Relaxed structures from a DFT study of Al on Hf's site in a stack of monoclinic HfO2(010) between TiN(001) electrodes with 7.5 more O per nm²

They can include metastable forms and reference structures, such as a clean host or a free molecule. Learned potentials proposed many of the starting structures, and made any amorphous part.

A periodic cell (AlHf55N60O128Ti60), relaxed in r2SCAN:
304
Lattice="10.59 0 0 3.6134 10.0883 0 0.1705 -0.6816 30.7804" pbc="T T T"
Ti 1.594 4.231 0.028
Ti 3.908 5.955 0.047
Ti 12.779 8.47 0.043
Ti 3.312 1.71 0.163
N 10.113 4.814 0.215
N 5.973 5.463 0.245
N 8.305 7.222 0.158
N 9.598 0.362 0.34
N 1.24 2.153 0.323
N 7.601 3.072 0.332
N 3.61 3.839 0.299
N 12.457 6.359 0.266
N 4.283 7.966 0.34
N 10.727 8.871 0.255
N 5.324 1.414 0.359
N 6.597 9.693 0.351
Ti 10.044 4.702 2.136
Ti 8.34 7.206 2.099
Ti 7.714 2.995 2.235
Ti 9.474 0.474 2.298
N 7.413 0.892 2.261
Ti 5.368 1.315 2.337
Ti 1.196 2.156 2.311
N 12.116 4.261 2.277
N 8.04 5.122 2.294
Ti 6.001 5.515 2.28
N 3.923 5.93 2.309
Ti 12.43 6.362 2.312
N 12.764 8.448 2.323
Ti 10.68 8.883 2.252
Ti 6.619 9.666 2.325
N 0.948 0.031 2.368
N 3.286 1.727 2.355
N 9.761 2.592 2.391
N 5.66 3.426 2.391
Ti 3.635 3.841 2.368
N 10.373 6.783 2.376
N 6.318 7.593 2.389
Ti 4.267 8.02 2.368
N 8.66 9.28 2.366
Ti 12.098 4.271 4.433
Ti 0.925 0.048 4.488
N 9.461 0.468 4.464
Ti 7.408 0.886 4.474
N 5.355 1.304 4.489
Ti 3.302 1.725 4.463
N 1.229 2.155 4.461
Ti 9.751 2.602 4.461
N 7.721 3 4.487
Ti 5.689 3.414 4.494
N 3.6 3.834 4.466
N 10.076 4.68 4.453
Ti 8.055 5.092 4.486
N 5.995 5.507 4.477
Ti 3.922 5.933 4.47
N 12.434 6.357 4.469
Ti 10.367 6.776 4.459
N 8.353 7.183 4.487
Ti 6.338 7.592 4.507
N 4.242 8.029 4.479
Ti 12.74 8.444 4.453
N 10.708 8.863 4.457
Ti 8.68 9.258 4.489
N 6.612 9.705 4.491
N 12.773 8.433 6.548
N 0.94 0.047 6.597
Ti 9.452 0.458 6.614
N 3.273 1.746 6.573
Ti 1.219 2.199 6.631
N 9.77 2.583 6.573
N 5.666 3.417 6.621
Ti 3.57 3.846 6.572
N 12.112 4.271 6.553
N 8.057 5.083 6.559
Ti 6.002 5.509 6.638
N 3.915 5.935 6.63
N 10.391 6.74 6.619
Ti 4.207 8.019 6.576
N 8.67 9.265 6.559
Ti 6.642 9.7 6.647
N 7.401 0.88 6.692
Ti 5.339 1.298 6.663
Ti 7.755 2.98 6.699
Ti 12.424 6.349 6.664
N 6.323 7.598 6.672
Ti 10.716 8.861 6.749
Ti 10.091 4.659 6.832
Ti 8.393 7.151 6.858
N 9.488 0.343 8.594
N 5.178 1.436 8.605
N 1.235 2.186 8.607
N 3.554 3.905 8.594
N 4.229 8.021 8.647
N 10.864 8.788 8.612
N 6.589 9.704 8.632
N 7.702 2.993 8.684
N 5.952 5.516 8.682
N 12.46 6.387 8.701
Ti 0.906 0.059 8.785
N 10.134 4.647 8.783
N 8.355 6.989 8.764
Ti 5.663 3.396 8.879
Ti 3.925 5.903 8.9
Ti 7.519 0.821 9.038
Ti 6.215 7.636 8.964
Ti 3.164 1.958 9.183
Ti 12.8 8.352 9.277
Ti 10.362 6.769 9.429
Ti 12.147 4.181 9.479
Ti 9.743 2.61 9.564
Ti 8.028 5.052 9.649
Ti 8.313 9.834 9.744
O 6.429 0.323 10.468
O 1.019 0.363 10.526
O 8.64 1.3 10.619
O 2.754 3.061 10.688
O 5.636 3.266 10.662
O 3.722 0.83 10.81
O 3.87 5.802 10.82
O 11.297 7.824 10.818
O 6.034 7.924 10.815
O 10.908 3.115 10.864
O 8.681 3.744 10.961
O 11.849 5.301 10.951
O 9.36 6.06 10.967
O 13.633 8.346 11.025
O 6.92 5.51 11.093
O 8.563 8.557 11.1
Al 10.323 4.638 11.887
Hf 5.154 4.731 11.939
Hf 4.79 9.111 11.959
Hf 12.742 6.76 12.133
Hf 10.269 9.174 12.072
Hf 7.577 7.058 12.252
Hf 2.95 1.965 12.403
Hf 8.317 2.197 12.386
O 1.431 0.796 13.045
O 6.797 0.897 13.011
O 11.074 5.853 13.113
O 5.924 6.048 13.216
O 4.412 3.309 13.273
O 9.749 3.458 13.327
O 11.681 8.309 13.39
O 6.359 8.463 13.387
O 1.838 3.248 13.546
O 7.053 3.399 13.474
O 3.291 5.763 13.539
O 3.675 8.313 13.487
O 9.038 8.366 13.502
O 9.35 0.915 13.64
O 4.093 0.852 13.698
O 8.472 5.941 13.737
Hf 5.706 1.986 14.411
Hf 10.983 2.009 14.417
Hf 10.197 6.956 14.523
Hf 4.868 7.034 14.568
Hf 3.054 4.212 14.913
Hf 8.348 4.271 14.912
Hf 7.587 9.285 14.902
Hf 12.878 9.29 14.867
O 0.366 0.27 15.571
O 5.688 0.274 15.578
O 4.733 5.309 15.653
O 10.026 5.31 15.698
O 11.431 7.919 15.948
O 1.639 2.848 16.012
O 4.299 2.838 15.964
O 9.592 2.841 15.97
O 6.941 2.858 15.968
O 6.127 7.92 15.96
O 3.463 7.914 16.055
O 8.768 7.909 16.067
O 8.317 0.268 16.341
O 12.692 5.344 16.297
O 3.021 0.267 16.363
O 7.401 5.334 16.353
Hf 10.203 9.292 17.045
Hf 5.729 4.237 17.057
Hf 11.022 4.226 17.069
Hf 4.897 9.313 17.055
Hf 3.034 1.981 17.483
Hf 8.328 1.977 17.469
Hf 7.497 7.032 17.51
Hf 12.781 7.026 17.502
O 1.314 0.928 18.172
O 6.61 0.923 18.165
O 5.779 5.959 18.201
O 11.088 5.953 18.208
O 4.46 3.36 18.517
O 9.751 3.357 18.521
O 1.816 3.37 18.624
O 7.109 3.368 18.61
O 3.636 8.416 18.555
O 6.28 8.42 18.603
O 8.936 8.418 18.561
O 11.579 8.414 18.604
O 3.138 5.956 18.948
O 3.956 0.922 18.975
O 9.251 0.916 18.964
O 8.432 5.96 18.958
Hf 5.686 1.972 19.64
Hf 10.973 1.973 19.648
Hf 4.853 7.026 19.643
Hf 10.151 7.024 19.648
Hf 3.094 4.237 20.079
Hf 8.383 4.235 20.078
Hf 7.565 9.28 20.075
Hf 12.856 9.282 20.08
O 0.38 0.248 20.761
O 5.675 0.254 20.767
O 4.801 5.314 20.795
O 10.096 5.305 20.791
O 1.663 2.839 21.132
O 6.954 2.845 21.129
O 6.134 7.882 21.116
O 11.429 7.881 21.124
O 4.31 2.849 21.179
O 9.601 2.841 21.172
O 3.488 7.902 21.224
O 8.784 7.9 21.208
O 7.443 5.303 21.53
O 12.746 5.299 21.53
O 3.023 0.24 21.559
O 8.314 0.244 21.557
Hf 5.747 4.238 22.224
Hf 11.039 4.226 22.215
Hf 4.919 9.272 22.243
Hf 10.211 9.278 22.244
Hf 3.049 1.955 22.658
Hf 8.336 1.955 22.667
Hf 7.523 7.027 22.665
Hf 12.82 7.012 22.674
O 1.324 0.893 23.375
O 6.615 0.893 23.397
O 11.168 5.888 23.446
O 5.868 5.903 23.47
O 4.48 3.357 23.688
O 9.768 3.354 23.671
O 6.318 8.409 23.729
O 8.962 8.409 23.741
O 1.816 3.329 23.763
O 7.103 3.33 23.767
O 3.669 8.408 23.779
O 11.608 8.393 23.751
O 8.556 5.93 24.024
O 9.251 0.9 24.141
O 3.247 5.935 24.061
O 3.969 0.924 24.153
Hf 10.963 1.964 24.824
Hf 4.902 7.039 24.839
Hf 10.199 7.011 24.81
Hf 5.67 1.974 24.856
Hf 3.049 4.226 25.162
Hf 8.323 4.262 25.163
Hf 7.531 9.297 25.296
Hf 12.847 9.269 25.306
O 10.822 0.337 26.05
O 5.548 0.321 26.115
O 9.535 2.957 26.226
O 11.485 7.886 26.241
O 6.133 8.001 26.208
O 1.62 2.797 26.334
O 6.894 2.875 26.334
O 4.296 3.017 26.284
O 9.819 5.496 26.267
O 4.493 5.556 26.299
O 8.816 7.937 26.302
O 7.194 5.344 26.408
O 12.462 5.254 26.402
O 3.535 7.97 26.452
O 8.137 0.286 26.687
O 2.872 0.374 26.669
Hf 10.246 9.117 27.325
Hf 4.978 9.281 27.348
Hf 10.981 4.158 27.517
Hf 5.704 4.407 27.586
Hf 8.311 2.068 27.671
Hf 2.823 6.448 27.725
Hf 8.302 6.498 27.74
Hf 3.17 2.106 27.788
O 10.03 2.618 28.611
O 4.937 2.799 28.709
O 11.672 5.691 28.653
O 6.601 5.915 28.718
O 9.957 7.48 28.744
O 0.628 0.303 28.947
O 1.931 3.281 28.913
O 7.26 3.396 28.919
O 9.246 5.035 28.857
O 4.052 5.337 28.899
O 7.681 8.124 28.908
O 13.021 7.909 29.047
O 5.257 8.182 29.045
O 6.329 -0.172 29.121
O 3.324 0.745 29.198
O 8.539 0.78 29.231
Ti 10.239 1.399 30.038
Ti 10.587 6.121 30.134
Ti 6.432 7.067 30.244
Ti 8.896 8.594 30.219
Ti 8.211 4.327 30.427
Ti 5.782 2.814 30.453
Ti 4.822 9.28 30.555
Ti 7.494 0.278 30.693

A periodic cell (AlHf55N60O128Ti60), relaxed in r2SCAN:
304
Lattice="10.59 0 0 3.6134 10.0883 0 0.1705 -0.6816 30.7804" pbc="T T T"
Ti 1.547 4.257 0.032
Ti 3.852 5.985 0.048
Ti 12.715 8.496 0.049
Ti 3.264 1.74 0.172
N 10.058 4.861 0.224
N 5.923 5.513 0.242
N 8.258 7.24 0.161
N 9.566 0.374 0.346
N 1.191 2.18 0.327
N 7.527 3.116 0.346
N 3.558 3.868 0.308
N 12.397 6.387 0.269
N 10.678 8.902 0.266
N 5.272 1.45 0.358
N 4.232 7.985 0.351
N 6.549 9.705 0.354
Ti 9.991 4.737 2.145
Ti 8.286 7.241 2.113
Ti 7.657 3.037 2.243
Ti 9.42 0.511 2.293
N 7.359 0.931 2.259
Ti 5.308 1.351 2.346
Ti 1.14 2.192 2.315
N 12.058 4.295 2.283
N 7.98 5.163 2.312
Ti 5.943 5.557 2.28
N 3.866 5.963 2.319
Ti 12.372 6.392 2.327
N 12.707 8.483 2.333
Ti 10.626 8.918 2.265
Ti 6.562 9.7 2.33
N 0.891 0.065 2.379
N 3.229 1.763 2.355
N 9.703 2.628 2.4
N 5.6 3.47 2.4
Ti 3.574 3.879 2.378
N 10.313 6.82 2.396
N 6.26 7.625 2.396
Ti 4.2 8.054 2.381
N 8.602 9.318 2.37
Ti 12.036 4.315 4.447
Ti 0.858 0.085 4.492
N 9.4 0.508 4.468
Ti 7.351 0.932 4.469
N 5.296 1.35 4.48
Ti 3.24 1.767 4.463
N 1.169 2.195 4.471
Ti 9.694 2.649 4.47
N 7.662 3.044 4.497
Ti 5.627 3.465 4.5
N 3.537 3.874 4.482
N 10.014 4.721 4.461
Ti 8 5.128 4.495
N 5.932 5.55 4.487
Ti 3.851 5.971 4.483
N 12.37 6.395 4.49
Ti 10.316 6.806 4.469
N 8.29 7.229 4.503
Ti 6.268 7.631 4.511
N 4.177 8.067 4.487
Ti 12.675 8.477 4.463
N 10.647 8.904 4.471
Ti 8.624 9.298 4.488
N 6.547 9.746 4.488
N 0.874 0.09 6.6
Ti 9.387 0.502 6.626
Ti 5.283 1.342 6.635
N 3.214 1.785 6.59
Ti 1.155 2.24 6.643
N 9.71 2.621 6.578
N 5.609 3.463 6.631
Ti 3.502 3.885 6.604
N 12.043 4.31 6.572
N 7.993 5.141 6.586
N 3.844 5.977 6.638
Ti 4.132 8.06 6.583
N 12.694 8.482 6.581
N 8.602 9.345 6.553
Ti 6.57 9.767 6.614
N 7.348 0.925 6.666
Ti 7.696 3.014 6.715
Ti 5.955 5.548 6.694
Ti 12.343 6.391 6.705
N 10.316 6.788 6.688
N 6.242 7.652 6.653
Ti 10.657 8.922 6.725
Ti 8.318 7.24 6.816
Ti 10.02 4.697 6.903
N 9.437 0.393 8.604
N 5.184 1.431 8.592
N 1.163 2.197 8.632
N 3.504 3.929 8.617
N 5.844 5.582 8.648
N 6.536 9.747 8.625
N 7.655 2.958 8.695
N 12.39 6.448 8.728
N 8.259 7.476 8.717
N 4.154 8.07 8.655
N 10.683 8.887 8.654
Ti 0.852 0.072 8.788
N 10.084 4.619 8.823
Ti 5.57 3.421 8.886
Ti 3.875 5.971 8.892
Ti 6.209 7.723 8.942
Ti 7.424 0.898 9.085
Ti 3.195 1.784 9.202
Ti 10.254 6.882 9.348
Ti 12.732 8.41 9.306
Ti 12.165 4.109 9.511
Ti 8.482 9.574 9.505
Ti 9.78 2.507 9.574
Ti 8.122 4.868 9.866
O 0.983 0.368 10.54
O 6.366 0.378 10.521
O 3.761 0.733 10.738
O 8.621 1.245 10.652
O 2.718 2.949 10.674
O 5.516 3.318 10.662
O 3.901 5.914 10.822
O 9.243 6.175 10.785
O 11.286 7.776 10.816
O 6.045 7.929 10.819
O 10.851 3.014 10.958
O 8.55 3.627 11.001
O 13.598 8.421 11.033
O 12.031 5.151 11.09
O 6.863 5.507 11.086
O 8.566 8.593 11.14
Hf 4.821 9.1 11.94
Hf 5.106 4.784 11.98
Hf 12.824 6.787 12.118
Hf 10.277 9.174 12.061
Hf 7.639 7.013 12.223
Hf 3.133 1.825 12.317
Hf 8.432 2.113 12.446
Al 11.165 4.192 12.37
O 1.582 0.751 13.064
O 6.915 0.841 13.077
O 4.477 3.227 13.276
O 11.328 5.761 13.285
O 6.058 5.955 13.288
O 1.846 3.268 13.378
O 9.881 3.351 13.416
O 3.464 5.658 13.43
O 11.714 8.275 13.385
O 6.4 8.399 13.409
O 7.175 3.315 13.518
O 3.715 8.208 13.452
O 9.098 8.317 13.513
O 9.487 0.801 13.635
O 4.226 0.765 13.679
O 8.599 5.883 13.697
Hf 5.795 1.941 14.432
Hf 11.086 1.88 14.446
Hf 10.264 6.914 14.517
Hf 4.967 7 14.557
Hf 3.14 4.176 14.879
Hf 8.428 4.247 14.92
Hf 7.66 9.225 14.904
Hf 12.926 9.205 14.876
O 0.433 0.18 15.581
O 5.743 0.237 15.613
O 4.772 5.269 15.649
O 10.077 5.281 15.729
O 1.734 2.804 15.929
O 4.362 2.805 15.954
O 7.006 2.821 15.998
O 9.675 2.783 15.989
O 3.528 7.847 16.046
O 6.195 7.872 15.977
O 11.495 7.871 15.956
O 8.838 7.862 16.073
O 3.078 0.225 16.349
O 8.382 0.224 16.331
O 2.169 5.292 16.27
O 7.447 5.306 16.337
Hf 5.788 4.204 17.059
Hf 11.094 4.173 17.057
Hf 4.969 9.251 17.074
Hf 10.269 9.251 17.056
Hf 3.109 1.931 17.476
Hf 8.393 1.938 17.473
Hf 7.564 6.991 17.516
Hf 12.845 6.971 17.499
O 1.375 0.892 18.156
O 6.685 0.876 18.184
O 5.843 5.921 18.208
O 11.158 5.897 18.208
O 4.525 3.317 18.513
O 9.817 3.321 18.524
O 1.887 3.323 18.594
O 7.172 3.332 18.615
O 3.697 8.369 18.554
O 6.346 8.38 18.608
O 9 8.378 18.567
O 11.647 8.361 18.605
O 3.204 5.909 18.94
O 4.021 0.879 18.963
O 9.317 0.873 18.961
O 8.499 5.916 18.954
Hf 5.748 1.937 19.642
Hf 11.031 1.934 19.642
Hf 10.214 6.981 19.648
Hf 4.911 6.986 19.651
Hf 3.146 4.199 20.079
Hf 8.438 4.198 20.085
Hf 7.622 9.246 20.085
Hf 12.91 9.245 20.084
O 0.437 0.211 20.754
O 5.724 0.223 20.773
O 4.848 5.277 20.796
O 10.147 5.272 20.795
O 1.713 2.813 21.118
O 7.005 2.815 21.133
O 6.185 7.852 21.119
O 11.479 7.852 21.127
O 4.361 2.813 21.176
O 9.655 2.803 21.171
O 3.539 7.867 21.224
O 8.837 7.865 21.208
O 2.205 5.27 21.526
O 7.49 5.274 21.528
O 3.071 0.213 21.557
O 8.367 0.213 21.559
Hf 5.794 4.208 22.23
Hf 11.087 4.196 22.22
Hf 4.967 9.244 22.25
Hf 10.26 9.248 22.251
Hf 3.091 1.93 22.658
Hf 8.381 1.927 22.671
Hf 7.569 7.001 22.667
Hf 12.863 6.985 22.677
O 1.361 0.872 23.369
O 6.657 0.869 23.395
O 11.21 5.863 23.446
O 5.91 5.879 23.469
O 4.516 3.336 23.685
O 9.805 3.332 23.669
O 6.362 8.385 23.731
O 9.005 8.384 23.74
O 1.856 3.303 23.762
O 7.142 3.304 23.767
O 3.711 8.384 23.781
O 11.653 8.367 23.761
O 8.599 5.907 24.023
O 4.01 0.9 24.146
O 9.288 0.875 24.148
O 3.288 5.911 24.058
Hf 10.996 1.943 24.826
Hf 4.94 7.013 24.844
Hf 10.239 6.988 24.817
Hf 5.703 1.954 24.854
Hf 3.076 4.214 25.17
Hf 8.35 4.249 25.168
Hf 7.57 9.282 25.299
Hf 12.883 9.252 25.321
O 10.868 0.315 26.046
O 5.593 0.302 26.108
O 9.552 2.935 26.226
O 6.173 7.981 26.214
O 1.635 2.786 26.337
O 6.906 2.867 26.334
O 4.314 2.992 26.281
O 4.514 5.536 26.29
O 9.836 5.48 26.265
O 8.854 7.927 26.3
O 11.524 7.863 26.26
O 12.481 5.239 26.404
O 7.209 5.331 26.402
O 3.572 7.958 26.459
O 8.178 0.27 26.706
O 2.914 0.364 26.668
Hf 10.277 9.106 27.342
Hf 5.023 9.267 27.352
Hf 10.987 4.149 27.52
Hf 5.709 4.398 27.586
Hf 8.308 2.07 27.679
Hf 2.799 6.466 27.732
Hf 8.289 6.506 27.736
Hf 3.166 2.11 27.793
O 10.02 2.624 28.622
O 11.648 5.697 28.646
O 4.91 2.815 28.724
O 6.587 5.914 28.709
O 9.935 7.486 28.748
O 0.601 0.276 28.935
O 1.916 3.289 28.915
O 7.245 3.406 28.912
O 9.224 5.045 28.853
O 4.024 5.359 28.904
O 7.65 8.13 28.897
O 12.965 7.926 29.049
O 5.227 8.155 29.048
O 6.286 -0.164 29.119
O 3.267 0.75 29.205
O 8.492 0.81 29.259
Ti 10.232 1.369 30.018
Ti 10.558 6.122 30.137
Ti 8.853 8.604 30.209
Ti 6.402 7.042 30.255
Ti 8.176 4.355 30.421
Ti 5.734 2.847 30.476
Ti 4.794 9.251 30.558
Ti 7.426 0.316 30.714
